Relaxed structures from a DFT study of C2H2 adsorbed on Ru/Si-terminated CsCl-type RuSi(110)

They can include metastable forms and reference structures, such as a clean host or a free molecule. Learned potentials proposed many of the starting structures, and made any amorphous part.

A slab (C2H2Ru32Si32), relaxed in rev-vdW-DF2 with the first 32 atoms held:
68
Lattice="10.1525 0 0 -3.3842 9.5719 0 0 0 22.5" pbc="T T F"
Ru 0.846 1.196 6
Si 3.384 1.196 6
Ru 5.922 1.196 6
Si 8.46 1.196 6
Si 0 3.59 6
Ru 2.538 3.59 6
Si 5.076 3.59 6
Ru 7.614 3.59 6
Ru -0.846 5.982 6
Si 1.692 5.982 6
Ru 4.23 5.982 6
Si 6.768 5.982 6
Si -1.692 8.375 6
Ru 0.846 8.375 6
Si 3.384 8.375 6
Ru 5.922 8.375 6
Si 0 0 8.072
Ru 2.538 0 8.072
Si 5.076 0 8.072
Ru 7.614 0 8.072
Ru -0.846 2.393 8.072
Si 1.692 2.393 8.072
Ru 4.23 2.393 8.072
Si 6.768 2.393 8.072
Si -1.692 4.786 8.072
Ru 0.846 4.786 8.072
Si 3.384 4.786 8.072
Ru 5.922 4.786 8.072
Ru -2.538 7.179 8.072
Si 0 7.179 8.072
Ru 2.538 7.179 8.072
Si 5.076 7.179 8.072
Ru 0.831 1.206 10.124
Ru 5.929 1.193 10.089
Ru 2.524 3.601 10.124
Ru 7.629 3.578 10.124
Ru -0.831 5.973 10.124
Ru 4.224 5.986 10.089
Ru 0.852 8.37 10.089
Ru 5.917 8.381 10.089
Si 3.404 1.183 10.177
Si 8.447 1.178 10.177
Si 0 3.59 10.155
Si 5.076 3.589 10.173
Si 1.705 6.001 10.177
Si 6.749 5.997 10.177
Si -1.692 8.376 10.173
Si 3.384 8.375 10.175
Ru 4.258 2.401 12.123
Ru 5.895 4.778 12.123
Ru -2.539 7.207 12.123
Ru 2.544 7.187 12.127
Ru -0.845 9.544 12.123
Ru 4.225 9.564 12.127
Si 1.792 2.323 12.224
Ru -0.815 2.438 12.179
Ru 0.814 4.741 12.18
Si 8.361 4.857 12.224
Si 5.064 0.009 12.27
Si 10.147 0.01 12.282
Si 6.78 2.391 12.282
Si 3.373 4.787 12.282
Si 0.005 7.169 12.281
Si 5.089 7.17 12.27
C 0.574 3.182 13.692
C -0.575 3.995 13.692
H 1.036 2.854 14.631
H -1.038 4.322 14.631

A slab (C2H2Ru32Si32), relaxed in rev-vdW-DF2 with the first 32 atoms held:
68
Lattice="10.1525 0 0 -3.3842 9.5719 0 0 0 22.5" pbc="T T F"
Ru 0.846 1.196 6
Si 3.384 1.196 6
Ru 5.922 1.196 6
Si 8.46 1.196 6
Si 0 3.59 6
Ru 2.538 3.59 6
Si 5.076 3.59 6
Ru 7.614 3.59 6
Ru -0.846 5.982 6
Si 1.692 5.982 6
Ru 4.23 5.982 6
Si 6.768 5.982 6
Si -1.692 8.375 6
Ru 0.846 8.375 6
Si 3.384 8.375 6
Ru 5.922 8.375 6
Si 0 0 8.072
Ru 2.538 0 8.072
Si 5.076 0 8.072
Ru 7.614 0 8.072
Ru -0.846 2.393 8.072
Si 1.692 2.393 8.072
Ru 4.23 2.393 8.072
Si 6.768 2.393 8.072
Si -1.692 4.786 8.072
Ru 0.846 4.786 8.072
Si 3.384 4.786 8.072
Ru 5.922 4.786 8.072
Ru -2.538 7.179 8.072
Si 0 7.179 8.072
Ru 2.538 7.179 8.072
Si 5.076 7.179 8.072
Ru 0.852 1.208 10.097
Ru 5.929 1.192 10.071
Ru 7.62 3.584 10.071
Ru -0.871 6 10.063
Ru 4.221 5.973 10.097
Ru 0.853 8.372 10.071
Ru 5.921 8.377 10.085
Si 3.395 1.189 10.185
Si 8.463 1.188 10.169
Si -0.016 3.595 10.163
Ru 2.566 3.57 10.21
Si 5.087 3.582 10.185
Si 1.681 5.996 10.163
Si 6.77 5.991 10.174
Si -1.7 8.371 10.174
Si 3.393 8.376 10.169
Ru 9.289 2.384 12.115
Ru 5.963 4.778 12.088
Ru 0.742 4.86 12.091
Ru 2.541 7.199 12.115
Ru 7.584 7.2 12.13
Ru -0.825 9.536 12.088
Ru 4.242 9.564 12.122
Ru 4.384 2.284 12.183
Si 0.008 0.011 12.279
Si 1.567 2.426 12.312
Si 6.811 2.388 12.262
Si 8.428 4.791 12.271
Si 3.311 4.893 12.311
Si -0.016 7.208 12.271
Si 5.068 7.168 12.279
Si 1.711 9.533 12.262
C 2.801 2.54 13.74
C 3.616 3.692 13.739
H 2.802 1.845 14.587
H 4.271 3.923 14.586

A slab (C2H2Ru32Si32), relaxed in rev-vdW-DF2 with the first 32 atoms held:
68
Lattice="10.1525 0 0 -3.3842 9.5719 0 0 0 22.5" pbc="T T F"
Ru 0.846 1.196 6
Si 3.384 1.196 6
Ru 5.922 1.196 6
Si 8.46 1.196 6
Si 0 3.59 6
Ru 2.538 3.59 6
Si 5.076 3.59 6
Ru 7.614 3.59 6
Ru -0.846 5.982 6
Si 1.692 5.982 6
Ru 4.23 5.982 6
Si 6.768 5.982 6
Si -1.692 8.375 6
Ru 0.846 8.375 6
Si 3.384 8.375 6
Ru 5.922 8.375 6
Si 0 0 8.072
Ru 2.538 0 8.072
Si 5.076 0 8.072
Ru 7.614 0 8.072
Ru -0.846 2.393 8.072
Si 1.692 2.393 8.072
Ru 4.23 2.393 8.072
Si 6.768 2.393 8.072
Si -1.692 4.786 8.072
Ru 0.846 4.786 8.072
Si 3.384 4.786 8.072
Ru 5.922 4.786 8.072
Ru -2.538 7.179 8.072
Si 0 7.179 8.072
Ru 2.538 7.179 8.072
Si 5.076 7.179 8.072
Ru 0.839 1.218 10.144
Ru 5.941 1.185 10.091
Ru 7.612 3.578 10.103
Ru -0.85 5.988 10.079
Si 1.726 6.023 10.118
Ru 4.228 5.98 10.082
Ru 0.869 8.368 10.068
Ru 5.924 8.38 10.09
Si 3.41 1.183 10.174
Si 8.46 1.208 10.195
Si -0.001 3.606 10.215
Ru 2.509 3.598 10.15
Si 5.071 3.591 10.173
Si 6.754 5.987 10.183
Si -1.691 8.364 10.157
Si 3.396 8.384 10.185
Ru 7.65 0.004 12.135
Ru 4.286 2.378 12.119
Ru 5.864 4.778 12.127
Ru 2.54 7.159 12.111
Ru 7.599 7.195 12.127
Ru -0.81 9.476 12.093
Si 0.007 0.015 12.215
Ru -0.849 2.544 12.22
Si 8.337 4.845 12.188
Ru 0.738 4.882 12.19
Si 5.064 7.157 12.242
Si 1.699 9.56 12.236
Si 6.821 2.414 12.322
Si 3.309 4.733 12.299
Si 1.868 2.205 12.371
Si -0.012 7.157 12.352
C 0.739 2.494 13.857
C 0.214 3.778 13.857
H 0.655 1.792 14.698
H -0.329 4.185 14.72

A slab (C2H2Ru32Si32), relaxed in rev-vdW-DF2 with the first 32 atoms held:
68
Lattice="10.1525 0 0 -3.3842 9.5719 0 0 0 22.5" pbc="T T F"
Ru 0.846 1.196 6
Si 3.384 1.196 6
Ru 5.922 1.196 6
Si 8.46 1.196 6
Si 0 3.59 6
Ru 2.538 3.59 6
Si 5.076 3.59 6
Ru 7.614 3.59 6
Ru -0.846 5.982 6
Si 1.692 5.982 6
Ru 4.23 5.982 6
Si 6.768 5.982 6
Si -1.692 8.375 6
Ru 0.846 8.375 6
Si 3.384 8.375 6
Ru 5.922 8.375 6
Si 0 0 8.072
Ru 2.538 0 8.072
Si 5.076 0 8.072
Ru 7.614 0 8.072
Ru -0.846 2.393 8.072
Si 1.692 2.393 8.072
Ru 4.23 2.393 8.072
Si 6.768 2.393 8.072
Si -1.692 4.786 8.072
Ru 0.846 4.786 8.072
Si 3.384 4.786 8.072
Ru 5.922 4.786 8.072
Ru -2.538 7.179 8.072
Si 0 7.179 8.072
Ru 2.538 7.179 8.072
Si 5.076 7.179 8.072
Ru 0.845 1.196 10.099
Ru 5.921 1.187 10.098
Ru 2.541 3.593 10.077
Ru 7.643 3.56 10.117
Ru -0.854 5.978 10.099
Ru 4.229 5.981 10.088
Ru 0.809 8.393 10.117
Ru 5.915 8.365 10.079
Si 3.392 1.203 10.188
Si 8.454 1.196 10.192
Si 0.004 3.599 10.188
Si 5.08 3.596 10.174
Si 1.697 5.988 10.174
Si 6.766 5.983 10.176
Si -1.69 8.369 10.192
Si 3.385 8.373 10.176
Ru 4.245 2.424 12.12
Ru 0.87 4.81 12.121
Ru 5.936 4.786 12.116
Ru 2.533 7.191 12.116
Ru 7.594 7.177 12.131
Ru 4.235 9.552 12.131
Ru 2.495 0.064 12.197
Ru -0.772 2.374 12.197
Si 6.734 9.523 12.166
Si 5.063 0.005 12.258
Si 6.808 2.392 12.277
Si 1.75 2.474 12.293
Si -1.683 4.775 12.258
Si 3.412 4.825 12.304
Si 5.043 7.132 12.31
Si -0.015 7.216 12.277
C 1.558 1.005 13.872
C 0.427 1.803 13.872
H 2.107 0.848 14.812
H 0.096 2.267 14.812
